Relaxed point defects in Ga2MgGeN4 (Pmn21)

Each is one defect in a periodic cell, named by the atoms that it adds and removes. Nearby atoms may have rearranged, and its site needn't be the most stable one. Unless it was free, the lattice is the bulk crystal's, which may come from another functional.

N in place of one Ga atom (Ga15Ge8Mg8N33, charge +3, atomic moments summing to 0.7 μB), loosely relaxed in r2SCAN+rVV10:
64
Lattice="6.4625 5.4955 -5.1685 6.4625 -5.4955 -5.1685 -6.4625 5.4955 -5.1685" pbc="T T T"
N 6.458 4.646 -13.48
Ga 4.843 3.653 -12.935
Ga 8.065 3.662 -12.903
N 3.501 0.701 -10.951
N 6.501 1.012 -11.046
N 4.727 3.643 -10.977
N 8.158 3.667 -10.966
N 1.733 9.142 -10.978
N 9.713 0.825 -10.866
N 1.591 3.299 -10.835
N 3.188 6.244 -10.834
Mg 0.061 10.117 -10.367
Ga 4.932 1.844 -10.309
Ga 8.092 1.842 -10.33
Mg 6.464 4.608 -10.329
Ga 1.609 7.324 -10.31
N 1.105 2.18 -10.211
Ge 3.267 4.473 -10.245
N 1.341 1.98 -8.878
N 3.21 -1.013 -8.454
N 9.66 -1.053 -8.425
N -1.564 1.853 -8.383
N 4.971 1.882 -8.382
N 7.977 1.859 -8.394
N 3.247 4.446 -8.413
N -1.499 7.339 -8.405
N 1.532 7.339 -8.378
N -0.017 4.667 -8.306
N 6.472 -0.839 -8.238
N 6.478 4.727 -8.165
Mg 3.247 0.939 -7.875
Ga 8.04 -1.869 -7.8
Ga 4.835 -1.802 -7.755
Ge -0.098 0.914 -7.815
Ga 1.591 3.778 -7.763
Mg 3.249 6.417 -7.775
Mg 9.648 0.886 -7.746
Ge 6.478 0.981 -7.739
Ga -1.624 3.691 -7.744
Ga 4.879 3.684 -7.688
Ga 8.105 3.675 -7.747
Ge 0.01 6.475 -7.749
N 0.036 1.046 -5.96
N 6.472 1.048 -5.877
N 4.718 -1.836 -5.823
N 3.236 0.862 -5.776
N -1.697 3.597 -5.802
N 1.727 3.64 -5.85
N 4.776 3.702 -5.761
N 6.714 -4.168 -5.691
Ge 3.205 -0.929 -5.185
Mg 6.361 -0.844 -5.195
Ga -1.614 1.778 -5.178
Ga 1.649 1.824 -5.216
Ga 4.85 1.851 -5.179
Mg 0.007 4.572 -5.182
Ga 4.714 -3.593 -5.111
Ge -3.21 4.45 -5.143
Ge 3.231 4.527 -5.148
N 3.238 -1.02 -3.316
N 1.562 1.842 -3.27
N -1.48 1.852 -3.202
Mg 3.257 0.911 -2.649
Ge 0.068 1.041 -2.605

N in place of one Ga atom (Ga15Ge8Mg8N33, charge +1, atomic moments summing to 0.8 μB), loosely relaxed in r2SCAN+rVV10:
64
Lattice="6.4625 5.4955 -5.1685 6.4625 -5.4955 -5.1685 -6.4625 5.4955 -5.1685" pbc="T T T"
N 6.461 4.662 -13.482
Ga 4.852 3.66 -12.933
Ga 8.075 3.67 -12.914
N 6.523 1.024 -11.041
N 4.737 3.631 -10.978
N 8.16 3.674 -10.969
N 1.755 9.135 -10.981
N 3.373 0.77 -10.854
N 9.73 0.835 -10.869
N 1.548 3.392 -10.822
N 3.189 6.217 -10.826
Mg 0.093 10.148 -10.377
Ga 4.874 1.783 -10.348
Ga 8.106 1.844 -10.333
Ge 3.226 4.415 -10.27
Mg 6.455 4.598 -10.334
Ga 1.622 7.326 -10.317
N 1.184 2.126 -10.228
N 1.355 1.967 -8.807
N 3.223 -1.048 -8.464
N 9.661 -1.052 -8.428
N -1.58 1.853 -8.376
N 4.987 1.881 -8.392
N 7.989 1.854 -8.39
N 3.237 4.43 -8.424
N -1.509 7.342 -8.412
N 1.527 7.336 -8.38
N -0.034 4.677 -8.283
N 6.48 -0.844 -8.25
N 6.481 4.721 -8.178
Mg 3.2 0.954 -8.035
Ga 8.049 -1.879 -7.75
Ga 4.836 -1.807 -7.755
Ge -0.071 0.953 -7.828
Ga 1.572 3.737 -7.781
Mg 3.25 6.402 -7.785
Mg 9.657 0.883 -7.738
Ge 6.475 0.977 -7.744
Ga -1.641 3.689 -7.73
Ga 4.877 3.676 -7.702
Ga 8.109 3.677 -7.745
Mg -3.198 6.408 -7.691
Ge 0.001 6.478 -7.738
N 0.047 1.034 -5.956
N 6.473 1.044 -5.875
N 4.711 -1.812 -5.818
N 3.232 0.877 -5.834
N -1.7 3.56 -5.793
N 1.727 3.644 -5.85
N 4.789 3.714 -5.765
N 6.652 -4.173 -5.698
Ge 3.204 -0.903 -5.198
Mg 6.373 -0.857 -5.175
Ga -1.608 1.759 -5.167
Ga 1.655 1.824 -5.207
Ga 4.84 1.849 -5.192
Ge -3.186 4.531 -5.177
Ge 3.233 4.534 -5.152
Mg -0.005 4.573 -5.196
Ga 4.77 -3.588 -5.125
N 3.231 -0.996 -3.322
N 1.577 1.836 -3.258
N -1.464 1.833 -3.185
Ge 0.091 1.033 -2.554

N in place of one Ga atom (Ga15Ge8Mg8N33, charge -1, atomic moments summing to 0.7 μB), loosely relaxed in r2SCAN+rVV10:
64
Lattice="6.4625 5.4955 -5.1685 6.4625 -5.4955 -5.1685 -6.4625 5.4955 -5.1685" pbc="T T T"
N 6.463 4.669 -13.488
Ga 4.876 3.672 -12.925
Ga 8.069 3.688 -12.923
Mg 3.236 6.4 -12.92
N 1.626 3.462 -11.152
N 6.51 1.05 -11.038
N 4.72 3.619 -10.975
N 8.168 3.681 -10.965
N 1.735 9.139 -10.964
N 3.36 0.754 -10.906
N 9.746 0.86 -10.877
N 3.155 6.229 -10.85
N 0.874 2.496 -10.44
Mg 0.116 10.264 -10.399
Ga 4.825 1.775 -10.348
Ga 8.117 1.841 -10.34
Ge 3.172 4.41 -10.336
Mg 6.431 4.533 -10.28
Ga 1.607 7.32 -10.318
N 3.234 -1.065 -8.472
N 3.2 4.415 -8.473
N 9.714 -1.016 -8.441
N -1.513 1.827 -8.395
N 7.997 1.844 -8.39
N 4.994 1.867 -8.391
N -1.499 7.348 -8.393
N 1.524 7.339 -8.376
N 6.443 -0.836 -8.304
N -0.009 4.671 -8.278
N 6.471 4.699 -8.172
Ga 8.065 -1.874 -7.941
Mg 3.264 0.893 -7.869
Ga 4.835 -1.827 -7.75
N 1.548 1.809 -7.787
Mg 3.23 6.374 -7.789
Ge -0.018 0.943 -7.677
Ge 6.48 0.958 -7.746
Ga -1.611 3.655 -7.742
Ga 1.574 3.66 -7.716
Ga 4.847 3.671 -7.724
Ga 8.096 3.669 -7.728
Ge 0.004 6.467 -7.734
N 6.645 -4.083 -5.922
N 6.477 1.011 -5.872
N 4.714 -1.818 -5.814
N -0.104 0.919 -5.797
N -1.709 3.548 -5.806
N 4.81 3.724 -5.78
N 1.73 3.754 -5.755
N 3.326 0.839 -5.73
Ga 1.632 1.808 -5.463
Ga 4.84 -3.607 -5.153
Ge 3.229 -0.92 -5.161
Mg 6.429 -0.938 -5.177
Ga 4.873 1.854 -5.164
Ge -3.188 4.536 -5.184
Mg -0.033 4.594 -5.216
Ga -1.671 1.745 -5.14
Ge 3.263 4.565 -5.145
N 1.569 1.827 -3.425
N 3.236 -1.035 -3.29
N -1.521 1.832 -3.197
Ge 0.087 1.055 -2.672
Mg 3.227 0.927 -2.582

N in place of one Ga atom (Ga15Ge8Mg8N33, charge -3, atomic moments summing to 0.7 μB), loosely relaxed in r2SCAN+rVV10:
64
Lattice="6.4625 5.4955 -5.1685 6.4625 -5.4955 -5.1685 -6.4625 5.4955 -5.1685" pbc="T T T"
N 6.453 4.625 -13.465
Ga 4.85 3.656 -12.934
Ga 8.076 3.666 -12.938
N 6.492 1.075 -11.019
N 4.795 3.63 -10.997
N 8.189 3.652 -10.992
N 1.799 3.794 -11.028
N 1.736 9.126 -10.968
N 3.355 0.779 -10.927
N 3.238 6.364 -10.915
N 9.714 0.868 -10.814
Ga 4.805 1.797 -10.343
Ga 8.112 1.829 -10.328
Mg 6.481 4.532 -10.343
Ge 3.347 4.586 -10.35
Ga 1.638 7.308 -10.333
N 1.152 3.115 -10.009
N 3.234 -1.073 -8.485
N 3.292 4.488 -8.492
N 9.686 -1.048 -8.449
N -1.484 1.839 -8.408
N 4.968 1.834 -8.386
N 7.986 1.825 -8.382
N -1.525 7.338 -8.384
N 1.517 7.316 -8.384
N 6.446 -0.847 -8.307
N 6.479 4.6 -8.313
N -0.077 4.716 -8.25
Ga 1.584 3.579 -8.051
Ga 4.844 -1.854 -7.768
Ga 8.049 -1.908 -7.808
Mg 3.277 0.854 -7.817
Mg 9.716 0.905 -7.827
Ge -0.02 0.918 -7.686
Ge 6.471 0.944 -7.75
N 1.569 1.735 -7.683
Ga -1.614 3.659 -7.736
Ga 4.869 3.662 -7.733
Ga 8.066 3.653 -7.734
Mg 3.238 6.384 -7.716
Ge -0.019 6.471 -7.711
N 6.342 -4.599 -5.992
N 6.471 1.044 -5.876
N 1.722 3.756 -5.869
N 4.715 -1.84 -5.835
N -0.128 0.921 -5.802
N -1.699 3.617 -5.806
N 4.749 3.641 -5.79
N 3.309 0.8 -5.684
Ga 1.607 1.837 -5.491
Ga 4.981 -3.656 -5.196
Ge 3.233 -0.967 -5.157
Mg 6.359 -0.875 -5.166
Ga 4.841 1.827 -5.153
Ge 3.217 4.545 -5.173
Ge -3.206 4.569 -5.197
Mg 0.007 4.599 -5.245
Mg 6.497 4.62 -5.207
Ga -1.641 1.826 -5.145
N 1.48 1.816 -3.373
N 3.216 -1.063 -3.287
N -1.554 1.834 -3.233
Ge -0.008 0.937 -2.605
Mg 3.169 0.919 -2.597

N in place of one Ga atom (Ga15Ge8Mg8N33, charge -5, atomic moments summing to 0.8 μB), loosely relaxed in r2SCAN+rVV10:
64
Lattice="6.4625 5.4955 -5.1685 6.4625 -5.4955 -5.1685 -6.4625 5.4955 -5.1685" pbc="T T T"
N 6.44 4.592 -13.424
Ga 4.8 3.63 -12.932
Ga 8.057 3.645 -12.898
Mg 3.105 6.169 -12.732
N 1.728 4.714 -11.701
N 6.488 1.102 -11.043
N 4.662 3.61 -10.996
N 8.192 3.651 -10.952
N 1.73 9.107 -10.964
N 3.403 0.686 -10.91
N 9.682 0.879 -10.932
N 3.28 6.379 -10.644
Mg 0.153 4.462 -10.368
Ga 4.792 1.786 -10.324
Ga 8.115 1.806 -10.312
Ge 3.036 4.396 -10.333
Mg 6.396 4.496 -10.34
Ga 1.619 7.267 -10.327
Mg 0.043 10.091 -10.34
N 1.678 3.155 -9.929
N 9.767 -1.077 -8.643
N 3.221 -1.118 -8.455
N 6.334 -0.83 -8.495
N -1.589 1.747 -8.367
N 5.005 1.816 -8.378
N 8.007 1.795 -8.368
N 3.362 4.509 -8.367
N -1.562 7.308 -8.385
N 1.467 7.321 -8.375
N 6.526 4.617 -8.3
N -0.083 4.665 -8.215
Ga 8.041 -1.839 -8.018
Ga 1.639 3.602 -7.976
Mg 3.266 0.859 -7.88
Mg 3.253 6.42 -7.848
Ga 4.875 -1.836 -7.738
Ge -0.056 0.898 -7.68
Ge 6.51 0.859 -7.706
N 1.534 1.714 -7.73
Ga -1.634 3.594 -7.747
Ga 4.914 3.65 -7.749
Ga 8.085 3.621 -7.736
Ge -0.048 6.447 -7.732
N 6.344 -4.59 -5.905
N 1.721 3.716 -5.851
N 4.781 -1.848 -5.784
N -0.106 0.895 -5.788
N 6.409 1.047 -5.835
N -1.695 3.552 -5.818
N 4.8 3.62 -5.823
N 3.292 0.788 -5.719
Ga 1.605 1.796 -5.462
Mg -0.025 4.613 -5.363
Ge 3.27 4.552 -5.299
Ga 4.883 -3.716 -5.176
Ge 3.264 -0.969 -5.151
Ga 4.818 1.819 -5.156
Ge -3.186 4.488 -5.178
Ga -1.603 1.793 -5.073
N 3.226 -1.066 -3.283
N 1.51 1.803 -3.347
N -1.471 1.861 -3.167
Mg 3.171 0.9 -2.55
Ge 0.029 0.942 -2.53

N in place of one Ge atom (Ga16Ge7Mg8N33, charge +1), loosely relaxed in r2SCAN+rVV10:
64
Lattice="6.4625 5.4955 -5.1685 6.4625 -5.4955 -5.1685 -6.4625 5.4955 -5.1685" pbc="T T T"
N 6.457 5.015 -13.376
Ga 4.837 3.769 -12.896
Ga 8.08 3.767 -12.896
N 6.457 1.036 -11.037
N 1.697 3.59 -10.965
N 4.735 3.67 -10.968
N 8.181 3.67 -10.969
N 1.7 9.168 -10.971
N 3.194 6.308 -10.867
N 3.205 0.845 -10.841
N 9.71 0.844 -10.84
Mg 6.458 4.615 -10.44
Ga 1.555 1.768 -10.313
Ga 4.833 1.836 -10.333
Ga 8.082 1.836 -10.333
Ge 3.195 4.505 -10.328
Ga 1.607 7.34 -10.333
N 3.253 -1.043 -8.466
N 9.662 -1.044 -8.467
N 3.169 4.382 -8.453
N 4.928 1.823 -8.386
N 7.987 1.823 -8.386
N -1.498 7.425 -8.379
N 1.49 7.424 -8.38
N 6.458 -0.863 -8.258
N -1.255 1.677 -8.277
N 1.245 1.677 -8.276
N 6.457 4.636 -8.345
N -0.005 4.689 -8.31
Ga 4.856 -1.88 -7.765
Ga 8.059 -1.881 -7.765
Mg 3.194 0.881 -7.779
Mg 9.721 0.88 -7.78
N -0.006 0.99 -7.757
Ga 4.85 3.654 -7.758
Ga 8.064 3.654 -7.758
Mg 3.212 6.395 -7.798
Ge 6.458 0.949 -7.743
Ga -1.534 3.633 -7.738
Ga 1.524 3.633 -7.738
Ge -0.004 6.495 -7.739
N -0.004 1.046 -6.218
N 6.458 -4.487 -5.94
N 6.458 1.042 -5.871
N 4.756 -1.905 -5.796
N -1.713 3.648 -5.816
N 1.703 3.648 -5.816
N 4.754 3.673 -5.802
N 3.26 0.812 -5.698
Ga -1.638 1.802 -5.277
Ga 1.628 1.802 -5.277
Ge 3.258 -0.99 -5.159
Mg 6.457 -0.906 -5.23
Ga 4.846 1.845 -5.164
Ge -3.231 4.528 -5.169
Ge 3.221 4.526 -5.169
Mg -0.005 4.591 -5.169
Mg 6.458 4.628 -5.17
Ga 4.897 -3.728 -5.145
N 3.283 -1.113 -3.284
N -1.508 1.792 -3.318
N 1.497 1.792 -3.317
Ge -0.006 0.928 -2.634
Mg 3.242 0.901 -2.63

N in place of one Ge atom (Ga16Ge7Mg8N33, charge -1), loosely relaxed in r2SCAN+rVV10:
64
Lattice="6.4625 5.4955 -5.1685 6.4625 -5.4955 -5.1685 -6.4625 5.4955 -5.1685" pbc="T T T"
N 6.462 4.322 -13.424
Mg 3.364 6.386 -12.963
Ga 4.861 3.581 -12.935
Ga 8.063 3.581 -12.935
N 6.463 1.063 -11.037
N 1.695 3.635 -10.954
N 4.709 3.634 -10.974
N 8.216 3.634 -10.974
N 1.704 9.147 -10.997
N 3.248 6.328 -10.893
N 3.17 0.867 -10.786
N 9.755 0.867 -10.786
Mg 6.462 4.679 -10.765
Ga 4.83 1.837 -10.312
Ga 8.095 1.838 -10.312
Ge 3.226 4.528 -10.333
Ga 1.637 7.315 -10.334
Ga 1.53 1.82 -10.249
Mg 0 10.056 -10.227
N 3.234 4.43 -8.458
N 3.225 -1.064 -8.441
N 9.699 -1.064 -8.441
N 4.919 1.804 -8.366
N 8.006 1.804 -8.366
N 6.462 4.657 -8.428
N -1.585 7.218 -8.392
N 1.585 7.218 -8.392
N 6.462 -0.853 -8.26
N -1.249 1.903 -8.251
N 1.25 1.902 -8.251
N 0 4.703 -8.275
Mg 3.098 0.891 -7.795
Ga 4.88 3.659 -7.784
Ga 8.044 3.659 -7.784
Ge 0 6.485 -7.752
Ga 4.853 -1.849 -7.747
Ga 8.072 -1.849 -7.747
Ge 6.462 0.947 -7.732
N 0 1.337 -7.726
Ga -1.581 3.739 -7.72
Ga 1.581 3.739 -7.72
Mg 3.29 6.368 -7.741
N 0 1.235 -6.216
N 6.462 -4.513 -5.898
N 6.462 1.04 -5.866
N 4.768 -1.86 -5.786
N -1.731 3.727 -5.785
N 1.731 3.727 -5.786
N 4.758 3.651 -5.828
N 3.214 0.832 -5.725
Ga -1.609 1.87 -5.253
Ga 1.609 1.87 -5.254
Ge 3.237 -0.967 -5.165
Mg 6.462 -0.888 -5.177
Ga 4.825 1.82 -5.166
Mg 0 4.623 -5.168
Ga 4.933 -3.675 -5.08
Ge -3.27 4.542 -5.136
Ge 3.269 4.542 -5.136
N 3.228 -1.065 -3.29
N -1.494 1.826 -3.284
N 1.493 1.826 -3.284
Ge 0 0.925 -2.617
Mg 3.172 0.873 -2.573

N in place of one Ge atom (Ga16Ge7Mg8N33, charge -3), loosely relaxed in r2SCAN+rVV10:
64
Lattice="6.4625 5.4955 -5.1685 6.4625 -5.4955 -5.1685 -6.4625 5.4955 -5.1685" pbc="T T T"
N 6.462 4.343 -13.507
Ga 4.837 3.544 -13.026
Ga 8.088 3.544 -13.027
Mg 3.395 6.414 -13.006
Mg 6.462 5.039 -11.52
N 4.763 3.674 -11.055
N 8.162 3.675 -11.056
N 6.463 1.037 -11.037
N 1.722 3.696 -10.926
N 3.273 6.334 -10.914
N 1.761 9.118 -10.943
N 3.231 0.861 -10.792
N 9.693 0.861 -10.794
Ga 1.514 1.81 -10.36
Ga 1.657 7.286 -10.352
Ga 4.863 1.893 -10.33
Ga 8.062 1.894 -10.331
Ge 3.286 4.539 -10.34
Mg 0 4.601 -10.327
N 3.256 4.424 -8.46
N 3.23 -1.033 -8.45
N 9.694 -1.033 -8.45
N 4.912 1.799 -8.377
N 8.012 1.799 -8.378
N -1.278 1.871 -8.411
N 1.276 1.87 -8.41
N -1.566 7.182 -8.412
N 1.565 7.182 -8.413
N 6.462 -0.853 -8.27
N 0 4.662 -8.266
N 6.462 4.548 -8.056
Mg 3.067 0.918 -7.838
Ge 6.462 0.949 -7.756
Ga -1.578 3.643 -7.764
Ga 1.577 3.643 -7.763
Ga 4.834 -1.814 -7.691
Ga 8.091 -1.813 -7.691
N -0.002 1.594 -7.66
Ga 4.872 3.642 -7.731
Ga 8.053 3.642 -7.732
Mg -3.251 6.333 -7.698
Mg 3.251 6.333 -7.699
Ge 0 6.435 -7.748
N 6.462 -4.461 -6.035
N 6.463 1.04 -5.884
N 4.74 -1.8 -5.758
N 4.701 3.623 -5.773
N -1.708 3.665 -5.813
N 1.708 3.665 -5.812
N 3.191 0.839 -5.745
Ga 4.948 -3.685 -5.192
Ge 3.176 -0.957 -5.171
Ga 4.807 1.791 -5.183
Mg 0 4.578 -5.19
Mg 6.463 4.615 -5.213
Ga -1.617 1.855 -5.09
Ga 1.62 1.855 -5.087
Ge -3.214 4.537 -5.141
Ge 3.214 4.537 -5.142
N 0.001 0.933 -4.959
N 3.205 -1.07 -3.292
N -1.636 1.894 -3.118
N 1.636 1.895 -3.116
Ge 0.001 0.916 -2.922

N in place of one Ge atom (Ga16Ge7Mg8N33, charge -5), loosely relaxed in r2SCAN+rVV10:
64
Lattice="6.4625 5.4955 -5.1685 6.4625 -5.4955 -5.1685 -6.4625 5.4955 -5.1685" pbc="T T T"
N 6.46 5.425 -14.444
N 6.459 4.77 -13.126
Ga 4.896 3.739 -12.898
Ga 8.02 3.738 -12.896
Mg 3.267 6.397 -12.929
N 6.458 1.059 -11.018
N 1.78 9.069 -11.042
N 4.713 3.617 -10.928
N 8.203 3.617 -10.926
N 1.704 3.671 -10.926
N 3.207 6.324 -10.881
N 3.18 0.8 -10.828
N 9.734 0.802 -10.83
Mg 6.457 4.57 -10.442
Ga 4.768 1.791 -10.317
Ga 8.146 1.792 -10.316
Ge 3.193 4.532 -10.308
Ga 1.629 7.306 -10.314
Ga 1.359 1.498 -10.04
N 3.2 -1.027 -8.441
N 9.715 -1.026 -8.442
N 4.946 1.783 -8.386
N 7.969 1.782 -8.385
N 3.267 4.603 -8.445
N -1.534 7.355 -8.368
N 1.523 7.354 -8.368
N -1.747 2.019 -8.31
N 1.739 2.019 -8.305
N -0.005 4.737 -8.275
N 6.457 -0.845 -8.25
N 6.458 4.558 -8.178
Mg 3.189 0.902 -7.76
Ga 4.775 3.62 -7.814
Ga 8.14 3.619 -7.814
Ga -1.624 3.718 -7.761
Ga 1.613 3.719 -7.762
Ga 4.82 -1.832 -7.657
Ga 8.096 -1.832 -7.658
Ge 6.457 0.939 -7.721
Mg -3.278 6.477 -7.698
Ge -0.005 6.502 -7.73
Mg 3.267 6.477 -7.7
N 6.457 -4.257 -6.259
N 4.673 3.574 -5.874
Mg 6.457 4.666 -5.866
N 4.749 -1.827 -5.756
N 6.457 1.027 -5.847
N -1.701 3.724 -5.799
N 1.691 3.725 -5.799
N 3.248 0.827 -5.712
Ga -1.648 1.862 -5.253
Ga 1.64 1.863 -5.254
Mg 6.458 -0.959 -5.169
Ge 3.261 -0.964 -5.138
N -0.004 1.001 -5.129
Ga 4.824 1.811 -5.145
Ge -3.251 4.519 -5.142
Ge 3.241 4.52 -5.144
Mg -0.005 4.598 -5.15
Ga 5.089 -3.986 -4.881
N 3.185 -0.893 -3.276
N -1.648 1.96 -3.276
N 1.639 1.96 -3.277
Ge -0.004 1.066 -2.994

N in place of one Ge atom (Ga16Ge7Mg8N33, charge -2, atomic moments summing to 0.7 μB), loosely relaxed in r2SCAN+rVV10:
64
Lattice="6.4625 5.4955 -5.1685 6.4625 -5.4955 -5.1685 -6.4625 5.4955 -5.1685" pbc="T T T"
N 6.462 4.515 -13.443
Ga 4.903 3.64 -12.953
Ga 8.021 3.64 -12.954
Mg 3.424 6.408 -12.996
N 6.462 1.03 -11.028
N 4.709 3.599 -10.99
N 8.216 3.599 -10.99
N 1.7 3.693 -10.965
N 1.715 9.127 -10.97
N 3.252 6.325 -10.911
N 3.198 0.834 -10.81
N 9.727 0.834 -10.811
Ga 1.507 1.813 -10.465
Mg 6.462 4.548 -10.519
Ga 4.821 1.809 -10.309
Ga 8.103 1.809 -10.31
Ge 3.244 4.529 -10.343
Ga 1.638 7.298 -10.34
Mg 0 10.118 -10.302
N 3.204 -1.03 -8.455
N 9.72 -1.03 -8.455
N -1.24 1.915 -8.501
N 1.24 1.915 -8.501
N 3.249 4.435 -8.463
N 4.899 1.78 -8.364
N 8.025 1.78 -8.365
N -1.549 7.257 -8.396
N 1.549 7.256 -8.396
N 6.462 -0.852 -8.295
N 6.462 4.519 -8.32
N 0 4.689 -8.269
Mg 3.038 0.913 -7.827
N 0 1.762 -7.812
Ga -1.596 3.7 -7.766
Ga 1.596 3.7 -7.766
Ga 4.827 -1.801 -7.734
Ga 8.097 -1.801 -7.734
Ge 6.463 0.938 -7.748
Ga 4.874 3.63 -7.744
Ga 8.051 3.63 -7.744
Mg -3.232 6.366 -7.722
Mg 3.232 6.366 -7.723
Ge 0 6.473 -7.744
N 6.463 1.034 -5.879
N 4.762 -1.803 -5.796
N 4.747 3.631 -5.801
N -1.732 3.659 -5.829
N 1.733 3.659 -5.829
N 3.211 0.83 -5.742
Ga 4.955 -3.683 -5.296
Ge 3.218 -0.967 -5.175
Mg 6.462 -0.887 -5.17
Ga 4.825 1.803 -5.171
Mg 0 4.559 -5.206
N 0.001 0.981 -5.062
Ga -1.637 1.842 -5.123
Ga 1.637 1.842 -5.122
Ge -3.252 4.519 -5.147
Ge 3.252 4.519 -5.147
N 3.213 -1.06 -3.295
N -1.633 1.893 -3.149
N 1.633 1.893 -3.148
Ge 0 0.936 -2.957
N 0 0.971 -0.933

N in place of one Ge atom (Ga16Ge7Mg8N33, charge -4, atomic moments summing to 0.7 μB), loosely relaxed in r2SCAN+rVV10:
64
Lattice="6.4625 5.4955 -5.1685 6.4625 -5.4955 -5.1685 -6.4625 5.4955 -5.1685" pbc="T T T"
N 6.46 5.262 -14.276
N 6.458 4.555 -13.127
Ga 4.82 3.672 -12.854
Ga 8.096 3.671 -12.853
Mg 3.313 6.412 -12.948
N 6.457 1.06 -11.015
N 1.706 3.69 -10.953
N 1.75 9.094 -11.022
N 3.201 0.816 -10.858
N 9.713 0.816 -10.859
N 4.702 3.61 -10.901
N 8.215 3.609 -10.9
N 3.213 6.331 -10.882
Mg 6.458 4.549 -10.393
Ga 4.782 1.786 -10.3
Ga 8.133 1.785 -10.3
Ge 3.201 4.545 -10.298
Mg -0.004 4.565 -10.327
Ga 1.625 7.318 -10.319
Ga 1.487 1.742 -10.214
N 3.207 -1.02 -8.444
N 9.708 -1.021 -8.445
N 4.938 1.787 -8.369
N 7.979 1.787 -8.369
N -1.678 1.994 -8.401
N 1.67 1.994 -8.399
N 3.259 4.573 -8.44
N -1.535 7.335 -8.371
N 1.525 7.335 -8.371
N 6.457 -0.835 -8.272
N -0.005 4.726 -8.266
N 6.458 4.581 -8.154
Mg 3.141 0.917 -7.779
Ga 4.784 3.626 -7.792
Ga 8.13 3.625 -7.792
Ga -1.611 3.681 -7.765
Ga 1.601 3.681 -7.765
Ga 4.828 -1.806 -7.696
Ga 8.087 -1.806 -7.696
Ge 6.458 0.945 -7.719
Mg -3.26 6.449 -7.725
Mg 3.25 6.448 -7.727
Ge -0.005 6.491 -7.726
N 6.457 -4.256 -6.178
N 4.703 3.599 -5.854
N 4.747 -1.803 -5.784
N 6.458 1.03 -5.846
N -1.722 3.709 -5.802
N 1.712 3.709 -5.802
Mg 6.457 4.721 -5.786
N 3.241 0.836 -5.713
N -0.005 0.991 -5.157
Ga 4.828 1.823 -5.15
Ga -1.645 1.86 -5.216
Ga 1.635 1.86 -5.217
Mg -0.005 4.59 -5.182
Ge 3.251 -0.949 -5.128
Ge -3.267 4.535 -5.147
Ge 3.257 4.534 -5.148
Ga 4.962 -3.749 -5.049
N 3.194 -0.922 -3.27
N -1.636 1.947 -3.242
N 1.625 1.947 -3.242
Ge -0.005 1.054 -2.95

Mg in place of one N atom (Ga16Ge8Mg9N31, charge +1), loosely relaxed in r2SCAN+rVV10:
64
Lattice="6.4625 5.4955 -5.1685 6.4625 -5.4955 -5.1685 -6.4625 5.4955 -5.1685" pbc="T T T"
N 6.462 4.595 -13.621
Ga 4.884 3.708 -12.968
Ga 8.041 3.708 -12.969
N 6.462 1.153 -11.034
N 1.755 3.736 -10.976
N 4.853 3.709 -10.954
N 8.073 3.709 -10.957
N 1.734 9.148 -10.98
N 3.15 0.813 -10.945
N 9.773 0.814 -10.947
N 3.339 6.4 -10.859
Mg 6.462 5.214 -10.759
Ga 4.669 1.76 -10.47
Ga 8.255 1.765 -10.469
Ga 1.589 1.883 -10.384
Ge 3.282 4.591 -10.34
Ga 1.655 7.335 -10.33
Mg 6.46 3.078 -9.608
N 3.223 -0.971 -8.459
N 9.702 -0.971 -8.458
N -1.517 1.904 -8.483
N 1.51 1.9 -8.476
N 4.988 1.932 -8.482
N 7.935 1.932 -8.482
N 3.217 4.498 -8.478
N -1.528 7.356 -8.387
N 1.527 7.356 -8.388
N 6.463 -0.792 -8.298
N 0 4.712 -8.274
N 6.462 4.697 -8.345
Ge -0.007 0.943 -7.805
Mg 3.195 0.989 -7.789
Mg 9.728 0.989 -7.788
Ga -1.594 3.691 -7.785
Ga 1.592 3.69 -7.782
Mg 3.245 6.428 -7.845
Ge 0 6.502 -7.761
Ga 4.84 -1.751 -7.736
Ga 8.085 -1.75 -7.733
Ge 6.462 0.976 -7.747
Ga 4.776 3.748 -7.703
Ga 8.148 3.747 -7.705
N 6.462 -4.435 -5.916
N 6.462 1.073 -5.886
N 4.707 -1.759 -5.811
N -1.697 3.716 -5.828
N 1.698 3.714 -5.826
N 4.729 3.654 -5.81
N 3.125 0.905 -5.69
Mg 6.463 4.605 -5.281
Ga 4.871 -3.611 -5.219
Ge 3.181 -0.903 -5.173
Mg 6.462 -0.87 -5.182
Ga 4.807 1.841 -5.161
Ge -3.232 4.535 -5.159
Ge 3.232 4.537 -5.158
Mg 0.001 4.668 -5.216
Ga -1.457 1.943 -5.089
Ga 1.459 1.942 -5.083
N 3.243 -0.996 -3.311
N -1.537 1.921 -3.147
N 1.538 1.923 -3.142
Mg 3.217 0.931 -2.675
Ge 0.001 1.031 -2.604
